Relaxed point defects in C3ClN2S (P21/c)

Each is one defect in a periodic cell, named by the atoms that it adds and removes. Nearby atoms may have rearranged, and its site needn't be the most stable one. Unless it was free, the lattice is the bulk crystal's, which may come from another functional.

P in place of one S atom (C96Cl32N64PS31, charge -1), loosely relaxed in r2SCAN+rVV10:
224
Lattice="7.3839 -8.0576 0.0016 7.3839 8.0576 0.0016 -0.2517 0 28.1009" pbc="T T T"
N 8.065 0.32 1.231
N 0.665 0.381 1.249
N 4.389 0.372 1.249
N 11.683 0.385 1.268
Cl 4.975 -4.716 1.366
Cl 8.68 -4.71 1.393
Cl 4.984 3.344 1.376
Cl 8.657 3.316 1.352
P 7.88 -1.319 1.456
S 4.17 -1.221 1.469
S 11.443 -1.203 1.491
S 7.806 6.847 1.465
C 1.248 0.835 2.364
C 4.971 0.836 2.361
C 8.625 0.81 2.358
C 12.272 0.846 2.379
C 9.01 -5.86 2.602
C 5.327 2.204 2.598
C 8.983 2.174 2.595
C 12.661 2.208 2.604
N 4.759 -1.388 2.958
N 8.48 -1.427 2.989
N 12.056 -1.379 2.969
N 8.401 6.667 2.951
C 1.458 -0.196 3.342
C 5.19 -0.188 3.344
C 8.861 -0.193 3.359
C 12.493 -0.179 3.357
C 5.889 -5.494 3.78
C 9.601 -5.511 3.792
C 5.912 2.564 3.786
C 9.579 2.57 3.774
Cl 6.42 -3.91 4.08
Cl 10.065 -3.919 4.129
Cl 6.363 4.164 4.123
Cl 10.057 4.183 4.079
C 2.092 0.157 4.576
C 5.813 0.176 4.578
C 9.475 0.202 4.582
C 13.135 0.18 4.583
C 6.118 -6.502 4.777
C 2.45 1.532 4.781
C 6.156 1.556 4.78
C 9.821 1.59 4.78
N 2.412 -0.639 5.601
N 6.13 -0.612 5.61
N 9.807 -0.574 5.629
N 13.467 -0.614 5.606
N 6.705 -6.286 5.962
N 3.018 1.745 5.974
N 6.714 1.781 5.976
N 10.384 1.829 5.977
S 3.082 0.313 6.72
S 14.151 0.342 6.714
S 6.788 0.353 6.726
S 10.455 0.404 6.738
S 4.193 -3.737 7.299
S 7.893 -3.708 7.309
S 4.216 4.34 7.315
S 7.916 4.322 7.311
N 4.256 -2.308 8.051
N 7.947 -2.285 8.069
N 11.658 -2.294 8.073
N 7.97 5.753 8.058
N 4.848 -4.687 8.434
N 8.55 -4.666 8.437
N 4.866 3.382 8.447
N 8.554 3.371 8.452
C 4.816 -2.516 9.249
C 8.509 -2.501 9.264
C 12.214 -2.509 9.271
C 8.519 5.544 9.26
C 5.165 -3.891 9.461
C 8.864 -3.875 9.469
C 5.179 4.173 9.478
C 8.865 4.169 9.479
Cl 0.881 0.093 9.905
Cl 4.568 0.091 9.901
Cl 8.257 0.101 9.926
Cl 11.959 0.093 9.926
C 1.36 -1.495 10.249
C 5.044 -1.499 10.241
C 8.738 -1.487 10.26
C 12.44 -1.494 10.265
C 5.786 -4.242 10.702
C 9.483 -4.232 10.709
C 5.795 3.818 10.72
C 9.481 3.819 10.722
N 6.212 -5.439 11.108
N 2.523 2.627 11.109
N 6.216 2.62 11.125
N 9.905 2.624 11.131
C 1.945 -1.838 11.443
C 5.631 -1.844 11.433
C 9.328 -1.836 11.449
C 5.644 6.216 11.455
C 6.002 -3.206 11.676
C 9.699 -3.2 11.687
C 6.012 4.852 11.696
C 9.697 4.858 11.693
S 6.802 -5.247 12.596
S 3.112 2.812 12.599
S 6.805 2.807 12.615
S 10.497 2.816 12.619
Cl 2.257 -0.688 12.666
Cl 5.943 -0.698 12.659
Cl 9.642 -0.694 12.678
Cl 13.341 -0.698 12.684
N 6.577 -3.653 12.798
N 10.272 -3.651 12.807
N 6.584 4.402 12.817
N 10.272 4.412 12.815
N 4.239 -4.424 15.286
N 7.93 -4.426 15.281
N 4.239 3.63 15.283
N 7.93 3.629 15.284
Cl 1.179 0.679 15.44
Cl 4.872 0.677 15.439
Cl 8.564 0.677 15.445
Cl 12.254 0.68 15.443
S 4.018 -2.828 15.471
S 7.708 -2.831 15.464
S 11.4 -2.833 15.469
S 7.707 5.225 15.465
C 4.814 -4.865 16.409
C 8.504 -4.865 16.406
C 4.813 3.19 16.406
C 8.505 3.191 16.408
C 8.873 -6.227 16.66
C 5.183 1.827 16.658
C 8.875 1.829 16.663
C 12.566 1.83 16.662
N 4.61 -2.628 16.959
N 8.298 -2.627 16.953
N 11.991 -2.631 16.958
N 8.297 5.428 16.953
C 5.032 -3.822 17.374
C 8.721 -3.821 17.37
C 5.03 4.232 17.372
C 8.721 4.235 17.371
C 2.076 1.495 17.853
C 5.771 1.49 17.852
C 9.462 1.494 17.857
C 13.153 1.493 17.856
Cl 2.553 -0.093 18.207
Cl 6.249 -0.098 18.203
Cl 9.939 -0.095 18.209
Cl 13.629 -0.097 18.207
C 5.652 -4.167 18.617
C 9.34 -4.163 18.613
C 5.649 3.888 18.615
C 9.34 3.893 18.614
C 6 -5.542 18.839
C 2.305 2.52 18.836
C 5.999 2.513 18.836
C 9.691 2.519 18.839
N 5.969 -3.365 19.638
N 9.655 -3.36 19.635
N 5.964 4.69 19.637
N 9.654 4.699 19.633
N 6.559 -5.744 20.038
N 2.863 2.321 20.036
N 6.558 2.31 20.035
N 10.251 2.319 20.039
S 6.621 -4.309 20.776
S 10.307 -4.302 20.775
S 6.617 3.745 20.774
S 10.308 3.758 20.772
S 0.38 -0.298 21.386
S 7.763 -0.294 21.396
S 11.446 -0.3 21.39
S 4.09 -0.248 21.389
N 4.149 -1.698 22.101
N 7.837 -1.737 22.121
N 11.522 -1.739 22.121
N 7.832 6.321 22.12
N 1.035 0.647 22.522
N 8.408 0.65 22.538
N 12.097 0.65 22.525
N 4.74 0.683 22.539
C 4.704 -1.51 23.305
C 8.394 -1.536 23.322
C 12.083 -1.532 23.32
C 8.394 6.524 23.319
C 1.356 -0.157 23.541
C 12.42 -0.154 23.543
C 8.731 -0.157 23.555
C 5.053 -0.134 23.55
Cl 8.168 -4.156 23.933
Cl 4.454 -4.137 23.892
Cl 4.484 3.907 23.941
Cl 8.152 3.909 23.946
C 8.635 -2.563 24.296
C 4.928 -2.549 24.27
C 4.94 5.503 24.298
C 8.626 5.5 24.3
C 1.975 0.187 24.785
C 5.668 0.191 24.803
C 9.347 0.183 24.801
C 13.039 0.194 24.786
N 6.07 -6.667 25.199
N 2.397 1.381 25.203
N 9.754 1.378 25.229
N 6.096 1.372 25.251
C 1.827 -2.222 25.494
C 5.508 -2.232 25.471
C 9.225 -2.233 25.491
C 5.523 5.842 25.494
C 2.192 -0.857 25.747
C 5.876 -0.872 25.745
C 13.264 -0.848 25.748
C 9.582 -0.867 25.752
S 6.663 -6.868 26.687
Cl 5.812 -3.395 26.673
Cl 9.548 -3.388 26.696
S 6.683 1.13 26.748
S 2.986 1.176 26.692
S 10.347 1.165 26.716
Cl 5.844 4.696 26.708
Cl 9.516 4.69 26.714
N 6.445 -0.463 26.878
N 2.764 -0.418 26.871
N 10.157 -0.434 26.876
N 13.836 -0.406 26.871

P in place of one S atom (C96Cl32N64PS31, charge +1), loosely relaxed in r2SCAN+rVV10:
224
Lattice="7.3839 -8.0576 0.0016 7.3839 8.0576 0.0016 -0.2517 0 28.1009" pbc="T T T"
N 8.102 0.426 1.143
N 11.781 0.414 1.129
N 0.694 0.404 1.224
Cl 5.091 -4.697 1.285
S 7.857 -1.175 1.284
S 11.507 -1.171 1.337
N 4.447 0.397 1.279
Cl 8.793 -4.717 1.362
Cl 5.127 3.336 1.413
Cl 8.782 3.351 1.393
S 7.814 6.875 1.429
S 4.199 -1.19 1.489
C 8.645 0.829 2.29
C 12.296 0.861 2.279
C 1.256 0.841 2.355
C 5.02 0.837 2.403
C 12.703 2.214 2.525
C 9.042 -5.861 2.601
C 5.4 2.2 2.643
C 9.028 2.186 2.583
N 8.404 -1.405 2.793
N 11.987 -1.358 2.866
N 8.368 6.672 2.933
N 4.78 -1.389 2.985
C 8.816 -0.225 3.242
C 1.422 -0.194 3.339
C 12.406 -0.163 3.28
C 5.214 -0.195 3.383
C 5.882 -5.51 3.736
C 9.613 -5.525 3.805
C 5.974 2.549 3.847
C 9.607 2.505 3.811
Cl 6.42 -3.942 4.073
Cl 10.111 -3.939 4.147
Cl 6.434 4.148 4.175
Cl 10.095 4.092 4.15
C 9.371 0.083 4.536
C 2.02 0.15 4.592
C 5.823 0.158 4.633
C 12.937 0.194 4.559
C 5.993 -6.513 4.757
C 2.415 1.515 4.802
C 6.183 1.538 4.843
C 9.769 1.493 4.794
N 9.551 -0.72 5.548
N 2.289 -0.653 5.625
N 13.071 -0.578 5.638
N 6.114 -0.632 5.666
N 6.472 -6.307 5.993
N 2.972 1.709 6.005
N 6.727 1.744 6.05
N 10.249 1.672 6.027
P 10.152 0.242 6.831
S 2.966 0.28 6.758
S 6.754 0.323 6.812
S 13.715 0.362 6.797
S 4.203 -3.778 7.349
S 7.911 -3.674 7.335
S 4.25 4.296 7.355
S 7.909 4.323 7.365
N 4.28 -2.332 8.067
N 11.72 -2.321 8.081
N 7.984 -2.241 8.079
N 7.986 5.764 8.087
N 4.856 -4.715 8.493
N 8.551 -4.635 8.466
N 4.872 3.344 8.505
N 8.543 3.376 8.513
C 4.844 -2.526 9.267
C 8.539 -2.461 9.278
C 12.254 -2.528 9.291
C 8.537 5.563 9.29
C 5.182 -3.902 9.502
C 8.873 -3.842 9.492
C 5.193 4.149 9.523
C 8.868 4.185 9.526
Cl 0.918 0.12 9.899
Cl 4.623 0.094 9.879
Cl 8.304 0.143 9.944
Cl 12.007 0.086 9.936
C 5.084 -1.497 10.242
C 1.39 -1.467 10.265
C 12.481 -1.505 10.278
C 8.773 -1.45 10.271
C 5.799 -4.241 10.748
C 9.483 -4.203 10.735
C 5.801 3.802 10.77
C 9.484 3.845 10.771
N 2.501 2.652 11.143
N 6.208 -5.436 11.171
N 6.204 2.604 11.191
N 9.896 2.65 11.193
C 5.671 -1.83 11.441
C 1.978 -1.8 11.462
C 9.364 -1.802 11.464
C 5.681 6.211 11.473
C 6.027 -3.194 11.704
C 9.714 -3.17 11.707
C 6.033 4.845 11.73
C 9.717 4.892 11.727
S 3.091 2.832 12.635
S 6.802 -5.234 12.658
Cl 5.989 -0.674 12.652
Cl 9.685 -0.662 12.685
Cl 13.381 -0.697 12.691
Cl 2.304 -0.643 12.671
S 6.799 2.8 12.678
S 10.497 2.853 12.676
N 6.598 -3.634 12.83
N 10.279 -3.629 12.828
N 6.602 4.4 12.854
N 10.293 4.453 12.85
N 4.254 -4.413 15.295
N 7.94 -4.416 15.289
N 4.245 3.64 15.285
N 7.946 3.625 15.292
Cl 1.158 0.675 15.445
Cl 4.851 0.674 15.441
S 4.049 -2.817 15.491
S 7.734 -2.819 15.482
S 11.424 -2.821 15.481
Cl 8.548 0.663 15.456
Cl 12.239 0.676 15.453
S 7.74 5.223 15.483
C 4.822 -4.866 16.418
C 8.509 -4.868 16.412
C 4.816 3.188 16.407
C 8.516 3.18 16.416
C 8.862 -6.235 16.661
C 5.172 1.822 16.656
C 8.871 1.814 16.668
C 12.56 1.824 16.669
N 4.64 -2.63 16.98
N 8.325 -2.632 16.971
N 12.017 -2.633 16.97
N 8.331 5.417 16.972
C 5.048 -3.83 17.388
C 8.734 -3.832 17.381
C 5.043 4.225 17.377
C 8.741 4.218 17.383
C 2.066 1.474 17.855
C 5.761 1.475 17.851
C 9.459 1.47 17.865
C 13.147 1.477 17.865
Cl 2.522 -0.119 18.197
Cl 6.221 -0.117 18.193
Cl 9.919 -0.121 18.211
Cl 13.605 -0.116 18.21
C 5.663 -4.184 18.631
C 9.35 -4.186 18.624
C 5.659 3.871 18.62
C 9.356 3.869 18.627
C 5.999 -5.563 18.85
C 2.304 2.493 18.841
C 5.998 2.493 18.838
C 9.694 2.491 18.849
N 9.674 -3.387 19.645
N 5.981 4.669 19.642
N 9.677 4.669 19.648
N 5.986 -3.385 19.652
N 6.557 -5.774 20.049
N 2.864 2.281 20.039
N 6.558 2.282 20.036
N 10.252 2.286 20.049
S 6.631 -4.341 20.787
S 10.322 -4.343 20.779
S 6.629 3.715 20.776
S 10.324 3.719 20.788
S 0.38 -0.305 21.409
S 4.038 -0.314 21.354
S 7.735 -0.328 21.356
S 11.451 -0.304 21.385
N 7.816 -1.758 22.103
N 4.121 -1.743 22.103
N 11.525 -1.736 22.125
N 7.835 6.319 22.15
N 1.035 0.645 22.542
N 4.694 0.646 22.477
N 8.391 0.631 22.48
N 12.103 0.648 22.518
C 4.691 -1.525 23.295
C 8.385 -1.542 23.294
C 12.088 -1.527 23.322
C 8.399 6.527 23.346
C 8.723 -0.163 23.502
C 12.429 -0.15 23.539
C 5.028 -0.146 23.5
C 1.36 -0.155 23.563
Cl 8.171 -4.151 23.949
Cl 4.48 -4.132 23.954
Cl 4.467 3.924 23.96
Cl 8.166 3.918 23.979
C 8.632 -2.556 24.285
C 4.943 -2.537 24.285
C 4.941 5.512 24.306
C 8.64 5.506 24.329
C 5.657 0.215 24.732
C 9.351 0.196 24.736
C 1.985 0.193 24.803
C 13.054 0.2 24.777
N 6.071 1.419 25.125
N 9.769 1.397 25.132
N 6.089 -6.66 25.182
N 2.403 1.391 25.21
C 1.854 -2.21 25.516
C 5.544 -2.182 25.468
C 9.226 -2.202 25.472
C 5.535 5.857 25.497
C 5.898 -0.814 25.706
C 9.584 -0.835 25.71
C 13.282 -0.837 25.747
C 2.216 -0.846 25.77
S 6.683 1.243 26.604
S 10.377 1.218 26.613
S 6.69 -6.847 26.666
Cl 5.894 -3.322 26.686
Cl 9.561 -3.343 26.694
S 3.007 1.2 26.692
Cl 5.864 4.705 26.712
Cl 9.587 4.69 26.722
N 6.482 -0.354 26.817
N 10.166 -0.378 26.823
N 2.796 -0.398 26.889
N 13.861 -0.386 26.864

P in place of one S atom (C96Cl32N64PS31, atomic moments summing to 0.5 μB), loosely relaxed in r2SCAN+rVV10:
224
Lattice="7.3839 -8.0576 0.0016 7.3839 8.0576 0.0016 -0.2517 0 28.1009" pbc="T T T"
N 11.729 0.335 1.217
N 0.666 0.39 1.227
N 4.375 0.391 1.221
N 8.099 0.425 1.269
Cl 4.92 -4.751 1.405
Cl 8.61 -4.697 1.416
S 11.563 -1.27 1.38
S 4.23 -1.217 1.368
Cl 4.936 3.357 1.421
Cl 8.639 3.414 1.435
S 7.876 6.845 1.401
P 7.961 -1.221 1.45
C 1.249 0.831 2.346
C 4.955 0.826 2.343
C 12.301 0.776 2.342
C 8.664 0.892 2.382
C 8.971 -5.859 2.61
C 12.637 2.143 2.609
C 5.286 2.194 2.618
C 8.99 2.252 2.634
N 4.861 -1.433 2.837
N 12.172 -1.475 2.859
N 8.497 6.64 2.875
N 8.593 -1.367 3.007
C 12.557 -0.275 3.29
C 1.51 -0.217 3.295
C 5.231 -0.23 3.277
C 8.946 -0.164 3.383
C 5.844 -5.576 3.801
C 9.566 -5.52 3.799
C 5.88 2.524 3.811
C 9.593 2.621 3.828
Cl 6.29 -3.984 4.172
Cl 10.006 -3.926 4.163
Cl 6.325 4.115 4.192
Cl 10.035 4.212 4.159
C 2.136 0.13 4.535
C 5.844 0.109 4.523
C 13.178 0.07 4.533
C 9.565 0.23 4.62
C 6.107 -6.607 4.769
C 2.449 1.511 4.768
C 6.149 1.489 4.774
C 9.865 1.613 4.828
N 2.487 -0.675 5.543
N 6.185 -0.705 5.528
N 13.531 -0.74 5.536
N 9.919 -0.555 5.638
N 6.675 -6.406 5.964
N 3.015 1.72 5.962
N 6.704 1.686 5.976
N 10.425 1.85 6.014
S 6.809 0.237 6.684
S 14.174 0.207 6.679
S 3.126 0.28 6.684
S 10.549 0.419 6.77
S 7.878 -3.764 7.336
S 4.181 -3.678 7.332
S 7.88 4.284 7.337
S 4.177 4.379 7.341
N 7.949 -2.322 8.061
N 4.269 -2.247 8.074
N 11.641 -2.246 8.088
N 7.956 5.728 8.058
N 8.532 -4.703 8.476
N 4.823 -4.639 8.465
N 8.535 3.348 8.481
N 4.829 3.42 8.468
C 4.828 -2.462 9.271
C 8.515 -2.518 9.26
C 12.207 -2.463 9.282
C 8.521 5.536 9.257
C 8.857 -3.894 9.489
C 5.157 -3.843 9.486
C 5.16 4.215 9.491
C 8.862 4.16 9.491
Cl 0.91 0.098 9.865
Cl 4.602 0.148 9.907
Cl 8.286 0.1 9.881
Cl 11.985 0.145 9.935
C 1.376 -1.491 10.231
C 8.754 -1.491 10.238
C 5.068 -1.445 10.258
C 12.451 -1.449 10.272
C 5.776 -4.199 10.726
C 9.478 -4.236 10.731
C 9.481 3.822 10.735
C 5.782 3.855 10.729
N 6.19 -5.399 11.134
N 2.508 2.626 11.148
N 6.196 2.654 11.132
N 9.895 2.627 11.155
C 1.962 -1.824 11.428
C 5.652 -1.794 11.45
C 9.342 -1.826 11.433
C 5.656 6.256 11.459
C 6.006 -3.162 11.695
C 9.703 -3.19 11.691
C 6.012 4.889 11.701
C 9.705 4.87 11.692
S 6.786 -5.212 12.62
Cl 2.279 -0.665 12.637
Cl 9.659 -0.671 12.647
S 3.103 2.827 12.633
S 6.793 2.836 12.619
S 10.487 2.832 12.641
Cl 13.366 -0.657 12.682
Cl 5.974 -0.648 12.67
N 6.579 -3.615 12.815
N 10.276 -3.632 12.816
N 6.586 4.433 12.819
N 10.277 4.431 12.818
N 4.238 -4.412 15.285
N 7.931 -4.419 15.281
N 4.241 3.643 15.287
N 7.933 3.636 15.282
Cl 1.164 0.675 15.438
Cl 4.855 0.68 15.442
Cl 8.549 0.673 15.442
Cl 12.235 0.682 15.442
S 4.029 -2.815 15.476
S 7.719 -2.822 15.47
S 11.414 -2.817 15.478
S 7.721 5.233 15.47
C 4.81 -4.86 16.407
C 8.503 -4.865 16.403
C 4.813 3.196 16.409
C 8.505 3.191 16.405
C 8.864 -6.231 16.654
C 5.173 1.83 16.658
C 8.866 1.825 16.656
C 12.554 1.832 16.658
N 4.622 -2.622 16.963
N 8.312 -2.626 16.956
N 12.008 -2.624 16.966
N 8.313 5.429 16.957
C 5.036 -3.821 17.373
C 8.727 -3.824 17.368
C 5.038 4.235 17.375
C 8.728 4.232 17.37
C 2.066 1.486 17.846
C 5.76 1.487 17.851
C 9.452 1.485 17.85
C 13.142 1.489 17.85
Cl 2.539 -0.104 18.2
Cl 6.233 -0.104 18.201
Cl 9.925 -0.105 18.202
Cl 13.616 -0.101 18.2
C 5.655 -4.171 18.614
C 9.346 -4.173 18.61
C 5.657 3.885 18.617
C 9.346 3.884 18.612
C 5.994 -5.549 18.834
C 2.302 2.508 18.831
C 5.996 2.507 18.836
C 9.688 2.507 18.834
N 5.981 -3.371 19.634
N 9.671 -3.371 19.629
N 5.983 4.684 19.637
N 9.671 4.685 19.632
N 6.555 -5.757 20.031
N 2.862 2.302 20.029
N 6.556 2.299 20.034
N 10.248 2.303 20.032
S 6.629 -4.322 20.769
S 10.32 -4.319 20.766
S 6.631 3.734 20.773
S 10.321 3.739 20.77
S 0.358 -0.301 21.386
S 4.056 -0.283 21.393
S 7.739 -0.306 21.383
S 11.433 -0.297 21.386
N 4.123 -1.719 22.13
N 7.806 -1.744 22.117
N 11.503 -1.733 22.124
N 7.813 6.322 22.127
N 1.009 0.647 22.522
N 8.39 0.635 22.525
N 12.084 0.649 22.524
N 4.709 0.662 22.53
C 4.684 -1.516 23.328
C 8.364 -1.546 23.317
C 12.063 -1.529 23.323
C 8.374 6.528 23.325
C 1.332 -0.153 23.542
C 8.709 -0.171 23.543
C 12.406 -0.153 23.544
C 5.031 -0.14 23.549
Cl 8.118 -4.16 23.942
Cl 4.439 -4.128 23.957
Cl 4.441 3.917 23.954
Cl 8.136 3.917 23.963
C 8.595 -2.572 24.298
C 4.916 -2.539 24.311
C 4.914 5.507 24.306
C 8.609 5.508 24.311
C 1.951 0.197 24.783
C 5.649 0.206 24.792
C 9.325 0.173 24.787
C 13.023 0.196 24.786
N 6.055 -6.664 25.196
N 2.368 1.395 25.192
N 6.068 1.402 25.206
N 9.742 1.368 25.204
C 1.813 -2.208 25.501
C 5.502 -2.2 25.505
C 9.183 -2.236 25.492
C 5.5 5.848 25.5
C 9.546 -0.873 25.747
C 2.175 -0.842 25.749
C 5.867 -0.835 25.758
C 13.246 -0.844 25.752
S 6.648 -6.859 26.683
Cl 5.819 -3.352 26.718
Cl 9.498 -3.395 26.7
S 2.962 1.201 26.678
S 6.656 1.202 26.697
S 10.332 1.166 26.691
Cl 5.817 4.697 26.715
Cl 9.514 4.7 26.719
N 2.749 -0.395 26.87
N 6.436 -0.392 26.883
N 10.118 -0.432 26.872
N 13.819 -0.398 26.874
